Relaxed structures: P21/c NdS2(100) on P42/nmc ZrO2(001)

2 cells of NdS2(100) on 5 of ZrO2(001), with [001] along [120]; the film is strained by +0.0% and −0.4% in the plane and +0.2% along its normal. The learned potential PET-MAD placed the film on the substrate, for up to three pairs of terminations. DFT then relaxed up to 6 Å on each side of the interface, with the rest of the substrate held and the rest of the film rigid, and the same atoms of each slab alone.

The interface (24 Nd, 70 O, 48 S and 35 Zr atoms), relaxed in r2SCAN+rVV10:
177
Lattice="3.5958 7.1917 0 -7.1917 3.5958 0 0 0 56" pbc="T T F"
O -5.412 3.603 7.121
O -1.817 3.603 7.121
O 1.779 3.603 7.121
O -1.817 7.199 7.121
O 1.779 7.199 7.121
Zr -1.815 1.804 8.069
Zr -5.41 5.4 8.069
Zr -1.815 5.4 8.069
Zr 1.781 5.4 8.069
Zr -1.815 8.995 8.069
O -3.612 1.808 9.006
O -0.016 1.808 9.006
O -3.612 5.404 9.006
O -0.016 5.404 9.006
O -3.612 9 9.006
O -5.41 3.605 9.738
O -1.815 3.605 9.738
O 1.781 3.605 9.738
O -1.815 7.201 9.738
O 1.781 7.201 9.738
Zr -3.615 3.597 10.709
Zr -0.019 3.597 10.709
Zr -3.615 7.193 10.709
Zr -0.019 7.193 10.709
Zr 3.577 7.193 10.709
O -0.006 1.799 11.714
O -3.602 5.395 11.714
O -0.006 5.395 11.714
O -3.602 8.991 11.714
O -0.006 8.991 11.714
O -5.395 3.596 12.319
O -1.799 3.596 12.319
O 1.796 3.596 12.319
O -1.8 7.192 12.319
O 1.796 7.192 12.319
Zr -1.798 1.798 13.328
Zr -5.394 5.394 13.328
Zr -1.798 5.394 13.328
Zr 1.798 5.394 13.328
Zr -1.798 8.99 13.328
O -3.596 1.798 14.369
O 0 1.798 14.369
O -3.596 5.394 14.369
O 0 5.394 14.369
O -3.596 8.99 14.369
O -5.394 3.596 14.888
O -1.798 3.596 14.888
O 1.798 3.596 14.888
O -1.798 7.192 14.888
O 1.798 7.192 14.888
Zr 0 0 15.929
Zr -3.596 3.596 15.929
Zr 0 3.596 15.929
Zr -3.596 7.192 15.929
Zr 0 7.192 15.929
O -3.596 1.798 16.97
O 0 1.798 16.97
O -3.596 5.394 16.97
O 0 5.394 16.97
O -3.596 8.99 16.97
O -5.394 3.596 17.488
O -1.798 3.596 17.488
O 1.798 3.596 17.488
O -1.798 7.192 17.488
O 1.798 7.192 17.488
Zr -1.798 1.798 18.529
Zr -5.394 5.394 18.529
Zr -1.798 5.394 18.529
Zr 1.798 5.394 18.529
Zr -1.798 8.99 18.529
O -0.008 1.78 19.547
O -3.593 5.431 19.543
O -3.585 8.985 19.527
O -3.598 1.836 19.593
O -0.002 5.395 19.605
O -1.773 7.21 20.013
O -5.382 3.608 20.146
O -1.804 3.616 20.123
O 1.764 3.602 20.126
O 1.775 7.222 20.099
Zr -3.566 7.249 21.04
Zr -0.009 0.061 21.141
Zr -0.018 7.279 21.121
Zr -3.586 3.582 21.163
Zr -0.011 3.669 21.195
O -3.979 9.022 21.996
O 0.036 1.832 22.122
O -3.649 5.441 22.106
O -3.578 1.825 22.216
O -0.04 5.53 22.288
O -1.975 7.377 22.511
O -1.702 3.648 22.715
O -5.522 3.504 22.848
O 1.808 7.317 22.753
O 1.637 3.597 22.887
Zr 1.901 5.471 23.62
Zr -1.902 5.572 23.58
Zr -1.698 1.872 23.747
Zr -5.336 5.353 23.731
Zr -1.648 8.91 23.996
O -3.468 4.834 24.507
O -3.701 8.689 24.606
O 0.105 1.682 24.723
O -3.389 2.28 24.78
O -1.359 7.068 24.895
S -0.537 4.399 25.848
S 1.595 7.304 25.967
S -4.605 6.24 26.34
S -2.102 9.842 26.478
Nd -3.296 3.827 26.669
Nd 0.143 1.742 27.075
Nd -0.953 7.009 27.104
Nd -4.537 8.742 27.215
S -1.802 2.75 29.086
S -2.481 5.53 29.204
S 0.003 8.851 29.222
S 1.098 3.771 29.301
S -5.359 4.457 29.287
S 0.787 5.89 29.263
S -2.755 7.65 29.256
S 3.521 7.107 29.357
Nd -0.57 4.416 31.481
Nd -4.166 6.214 31.481
Nd 1.484 7.89 31.482
Nd -2.112 9.688 31.482
S 0.431 1.714 32.226
S -3.165 3.512 32.226
S 2.306 5.269 32.223
S -1.29 7.067 32.223
S -0.458 4.418 34.382
S -4.054 6.216 34.382
S 1.414 7.971 34.383
S -2.182 9.769 34.383
Nd 0.363 1.794 35.126
Nd -3.233 3.592 35.126
Nd 2.414 5.269 35.124
Nd -1.182 7.067 35.124
S -1.735 2.632 37.345
S -5.331 4.43 37.345
S 0.727 5.883 37.345
S -2.869 7.681 37.345
S 1.118 3.8 37.38
S -2.478 5.598 37.38
S -0.013 8.849 37.381
S -3.608 10.647 37.381
Nd -0.571 4.414 39.599
Nd -4.167 6.212 39.599
Nd 1.483 7.887 39.601
Nd -2.113 9.685 39.601
S 0.43 1.712 40.345
S -3.166 3.509 40.345
S 2.305 5.267 40.342
S -1.291 7.065 40.342
S -0.459 4.416 42.501
S -4.055 6.214 42.501
S 1.413 7.969 42.501
S -2.183 9.767 42.501
Nd 0.362 1.792 43.245
Nd -3.234 3.59 43.245
Nd 2.413 5.266 43.243
Nd -1.183 7.064 43.243
S -1.726 2.635 45.521
S -5.322 4.433 45.521
S 0.746 5.894 45.519
S -2.85 7.692 45.519
S 1.092 3.808 45.555
S -2.504 5.606 45.555
S -0.009 8.852 45.556
S -3.605 10.65 45.556
Nd -0.589 4.436 47.804
Nd -4.184 6.234 47.804
Nd 1.497 7.888 47.807
Nd -2.098 9.685 47.807
S 0.421 1.742 48.639
S -3.175 3.54 48.639
S 2.329 5.28 48.637
S -1.266 7.078 48.637

The strained slab of P21/c NdS2(100) alone (24 Nd and 48 S atoms), relaxed in r2SCAN+rVV10:
72
Lattice="3.5958 7.1917 0 -7.1917 3.5958 0 0 0 35.84" pbc="T T F"
S -0.476 4.585 6.744
S -4.072 6.383 6.744
S 1.474 8.105 6.745
S -2.122 9.903 6.745
Nd 0.357 2.011 7.588
Nd -3.239 3.808 7.588
Nd 2.511 5.428 7.589
Nd -1.085 7.226 7.589
S -0.004 0.023 9.822
S -3.6 1.821 9.822
S -1.704 2.816 9.777
S 1.137 3.947 9.82
S -5.3 4.614 9.777
S -2.459 5.745 9.82
S 0.796 6.06 9.776
S -2.8 7.858 9.776
Nd -0.536 4.59 12.037
Nd -4.131 6.388 12.037
Nd 1.518 8.063 12.038
Nd -2.077 9.861 12.038
S 0.466 1.887 12.782
S -3.13 3.685 12.782
S 2.34 5.443 12.779
S -1.255 7.241 12.779
S -0.424 4.592 14.939
S -4.02 6.39 14.939
S 1.449 8.144 14.939
S -2.147 9.942 14.939
Nd 0.398 1.968 15.682
Nd -3.198 3.765 15.682
Nd 2.448 5.442 15.68
Nd -1.148 7.24 15.68
S -3.574 1.831 17.937
S -1.701 2.805 17.901
S -7.17 3.629 17.937
S 1.153 3.973 17.936
S -5.296 4.603 17.901
S -2.443 5.771 17.936
S 0.762 6.056 17.901
S -2.834 7.854 17.901
Nd -0.537 4.588 20.156
Nd -4.133 6.385 20.156
Nd 1.517 8.061 20.157
Nd -2.079 9.859 20.157
S 0.464 1.885 20.901
S -3.131 3.683 20.901
S 2.339 5.44 20.898
S -1.257 7.238 20.898
S -0.425 4.589 23.057
S -4.021 6.387 23.057
S 1.447 8.142 23.058
S -2.148 9.94 23.058
Nd 0.397 1.965 23.801
Nd -3.199 3.763 23.801
Nd 2.447 5.44 23.799
Nd -1.149 7.238 23.799
S -3.57 1.834 26.113
S -1.692 2.809 26.077
S -7.166 3.632 26.113
S 1.127 3.981 26.111
S -5.288 4.607 26.077
S -2.469 5.779 26.111
S 0.78 6.068 26.076
S -2.816 7.866 26.076
Nd -0.554 4.609 28.36
Nd -4.15 6.407 28.36
Nd 1.532 8.061 28.363
Nd -2.064 9.859 28.363
S 0.455 1.916 29.195
S -3.14 3.714 29.195
S 2.364 5.454 29.193
S -1.232 7.252 29.193
